Relaxed point defects in BiLa3O6 (C2/c)

Each is one defect in a periodic cell, named by the atoms that it adds and removes. Nearby atoms may have rearranged, and its site needn't be the most stable one. Unless it was free, the lattice is the bulk crystal's, which may come from another functional.

Bi in place of one O atom (Bi9La24O47, charge +4, atomic moments summing to 0.6 μB), loosely relaxed in r2SCAN:
80
Lattice="-4.5731 8.2583 -6.6123 -4.5731 -8.2583 -6.6123 -13.8982 0 0.1266" pbc="T T T"
O -19.506 1.012 -12.277
O -14.061 1.157 -10.653
O -17.919 3.059 -10.653
O -14.18 -2.754 -10.551
O -17.991 -0.89 -10.627
O -11.358 2.917 -10.525
Bi -12.1 0.952 -10.055
Bi -8.486 -1.361 -10.023
La -8.52 3.418 -10.041
La -15.708 -0.907 -9.891
La -15.707 2.993 -9.942
La -12.017 -3.372 -9.813
La -19.046 -2.819 -9.73
La -18.994 1.094 -9.719
O -16.739 -2.937 -9.086
O -9.579 -2.878 -9.057
O -16.726 1.09 -9.057
O -6.49 3.073 -9.094
O -6.702 -0.952 -9.018
O -20.027 -5.117 -8.892
O -9.971 5.078 -8.806
Bi -11.29 3.451 -8.082
O -12.291 1.358 -7.98
O -9.492 2.344 -8.001
O -15.718 -5.083 -7.479
O -12.217 -2.735 -7.472
O -12.239 -7.198 -7.377
O -8.533 -5.211 -7.356
O -5.117 -2.971 -7.375
O -15.164 -0.954 -7.441
O -5.168 1.091 -7.436
O -15.362 2.963 -7.358
O -19.046 5.405 -7.412
Bi -16.645 -6.772 -6.757
La -9.965 -7.092 -6.698
La -9.818 -3.384 -6.683
La -13.314 -5.188 -6.55
La -6.358 -4.727 -6.622
La -16.718 -2.85 -6.555
La -6.155 -0.909 -6.581
Bi -9.666 0.744 -6.599
La -16.824 1.032 -6.641
La -16.567 4.804 -6.553
La -6.156 3.018 -6.54
Bi -6.193 6.89 -6.533
Bi -13.378 -1.333 -6.42
La -9.516 5.658 -6.285
La -13.278 7.415 -6.341
La -13.53 2.925 -6.03
O -7.585 -2.868 -5.897
O -11.111 3.731 -5.924
O -11.029 -5.169 -5.808
O -7.787 1.112 -5.812
O -10.977 7.297 -5.824
O -4.021 -5.586 -5.701
O -17.826 -0.914 -5.685
O -17.821 3.063 -5.709
O -14.34 -2.959 -5.553
O -14.263 5.008 -5.64
O -7.225 5.355 -5.58
O -9.985 -2.812 -4.365
O -16.812 5.366 -4.243
O -2.889 -2.965 -4.075
O -6.383 -0.93 -4.099
O -16.244 0.978 -4.081
O -6.266 3.056 -4.088
O -13.158 2.194 -3.871
La -7.646 -2.672 -3.639
La -4.083 -0.919 -3.416
La -3.999 3.04 -3.327
La -10.911 3.611 -3.292
La -14.522 -3.401 -3.197
Bi -10.941 -1.391 -3.211
La -7.355 1.173 -3.184
Bi -14.679 1.282 -2.755
O -5.126 1.059 -2.477
O -8.751 3.087 -2.538
O -12.021 -2.948 -2.356
O -9.145 -1.311 -2.131
O -3.402 -0.937 -0.938

Bi in place of one La atom (Bi9La23O48, charge +2), loosely relaxed in r2SCAN:
80
Lattice="-4.5731 8.2583 -6.6123 -4.5731 -8.2583 -6.6123 -13.8982 0 0.1266" pbc="T T T"
O -19.518 1.017 -12.178
O -13.952 1.011 -10.76
O -11.104 2.92 -10.789
O -14.33 -3.019 -10.656
O -17.928 -0.943 -10.615
O -17.81 2.904 -10.541
Bi -8.535 -1.426 -10
La -15.629 -1.06 -9.952
La -8.597 3.5 -9.97
La -15.556 2.95 -9.92
La -12.136 -3.452 -9.832
La -18.992 -2.923 -9.792
La -18.988 1.011 -9.692
Bi -12.211 1.495 -9.733
O -6.419 2.99 -9.161
O -16.766 -3.014 -9.082
O -9.634 -2.856 -8.961
O -6.783 -0.99 -8.957
O -20.094 -5.215 -8.863
O -13.224 3.066 -8.862
O -16.503 5.254 -8.846
O -16.714 0.908 -8.664
O -14.829 -1.339 -7.689
O -8.788 3.065 -7.564
O -5.229 5.429 -7.519
O -8.534 -5.263 -7.354
O -15.663 -5.134 -7.436
O -12.105 -2.984 -7.403
O -5.23 1.072 -7.348
O -12.065 5.235 -7.337
O -18.948 -2.941 -7.203
O -15.558 2.713 -6.985
La -9.877 -7.246 -6.674
Bi -16.634 -6.785 -6.67
Bi -9.71 1.433 -6.713
La -6.318 -4.754 -6.584
La -9.743 -3.491 -6.565
La -16.617 -2.904 -6.617
Bi -17.07 1.22 -6.57
La -6.444 3.013 -6.551
La -9.806 5.323 -6.603
La -13.232 -5.329 -6.515
La -6.226 -1.028 -6.5
La -13.255 3.443 -6.485
La -16.698 4.788 -6.481
Bi -6.394 6.822 -6.483
Bi -13.237 -1.528 -6.444
La -13.138 7.227 -6.436
O -17.575 -0.717 -5.874
O -7.542 -2.947 -5.844
O -4.087 2.952 -5.849
O -14.517 5.239 -5.777
O -10.867 7.268 -5.767
O -3.948 -5.502 -5.704
O -10.964 -5.301 -5.692
O -7.965 1.035 -5.662
O -10.882 2.778 -5.641
O -7.378 5.228 -5.633
O -14.222 -3.072 -5.497
O -16.31 1.175 -4.387
O -3.012 5.247 -4.294
O -9.912 -3.11 -4.184
O -6.333 -0.978 -4.13
O -13.368 2.916 -4.096
O -6.331 3.04 -4.069
O -16.698 -2.96 -4.03
La -4.111 -1.007 -3.395
Bi -10.88 -1.531 -3.296
La -14.491 -3.515 -3.172
La -7.47 -2.941 -3.24
La -7.383 1.036 -3.159
Bi -14.59 1.493 -3.224
La -4.081 3 -3.248
La -10.934 3.453 -3.248
O -5.203 -2.95 -2.505
O -5.093 1.008 -2.498
O -8.738 2.985 -2.471
O -9.123 -1.039 -2.32
O -3.52 -0.996 -0.97
O -7.576 0.989 -0.744

Bi in place of one La atom (Bi9La23O48, charge +1, atomic moments summing to 0.9 μB), loosely relaxed in r2SCAN:
80
Lattice="-4.5731 8.2583 -6.6123 -4.5731 -8.2583 -6.6123 -13.8982 0 0.1266" pbc="T T T"
O -19.493 1.009 -12.189
O -13.915 1 -10.778
O -11.074 2.902 -10.785
O -14.324 -3.024 -10.661
O -17.936 -0.961 -10.621
O -17.825 2.952 -10.573
Bi -8.523 -1.442 -10.007
La -15.644 -1.046 -9.961
La -8.584 3.484 -9.954
La -15.563 2.939 -9.878
La -12.128 -3.473 -9.844
La -19.003 -2.932 -9.789
La -18.956 1.021 -9.7
Bi -12.188 1.479 -9.735
O -16.763 -3.011 -9.077
O -6.4 3.001 -9.145
O -9.644 -2.846 -8.958
O -6.781 -1.009 -8.958
O -13.186 3.06 -8.877
O -20.076 -5.173 -8.836
O -16.684 0.963 -8.847
O -14.882 -1.269 -7.662
O -8.775 3.059 -7.554
O -5.238 5.442 -7.524
O -15.674 -5.134 -7.433
O -12.13 -2.964 -7.418
O -5.215 1.043 -7.386
O -8.53 -5.273 -7.349
O -12.073 5.237 -7.338
O -18.955 -2.962 -7.209
O -15.542 2.886 -7.17
La -9.882 -7.243 -6.67
Bi -16.619 -6.797 -6.665
Bi -9.701 1.43 -6.706
La -6.319 -4.763 -6.577
La -9.741 -3.496 -6.568
La -16.644 -2.887 -6.593
Bi -17.011 1.171 -6.607
La -6.39 2.979 -6.559
La -9.811 5.318 -6.606
La -13.229 -5.321 -6.503
Bi -13.257 -1.499 -6.459
La -6.211 -1.026 -6.494
La -13.288 3.451 -6.493
La -16.705 4.795 -6.5
Bi -6.402 6.816 -6.47
La -13.146 7.232 -6.431
O -4.056 2.954 -5.85
O -7.54 -2.964 -5.831
O -17.7 -0.827 -5.775
O -14.518 5.258 -5.764
O -10.871 7.265 -5.768
O -3.942 -5.537 -5.687
O -10.963 -5.292 -5.706
O -7.959 1.029 -5.655
O -10.878 2.767 -5.633
O -7.372 5.206 -5.637
O -14.238 -3.033 -5.504
O -3.006 5.223 -4.284
O -9.909 -3.087 -4.187
O -16.311 1.12 -4.206
O -6.362 -0.985 -4.104
O -13.396 2.885 -4.108
O -6.318 3.023 -4.067
O -16.693 -2.985 -4.015
La -4.112 -1.006 -3.399
Bi -10.88 -1.495 -3.329
La -4.053 2.963 -3.278
La -14.489 -3.487 -3.175
La -7.473 -2.943 -3.236
La -7.388 1.03 -3.156
La -10.947 3.461 -3.249
Bi -14.577 1.485 -3.125
O -5.204 -2.971 -2.501
O -5.107 1 -2.487
O -8.749 2.984 -2.477
O -11.974 -2.928 -2.267
O -9.143 -1.02 -2.308
O -3.533 -1.001 -0.944
O -7.585 0.996 -0.739
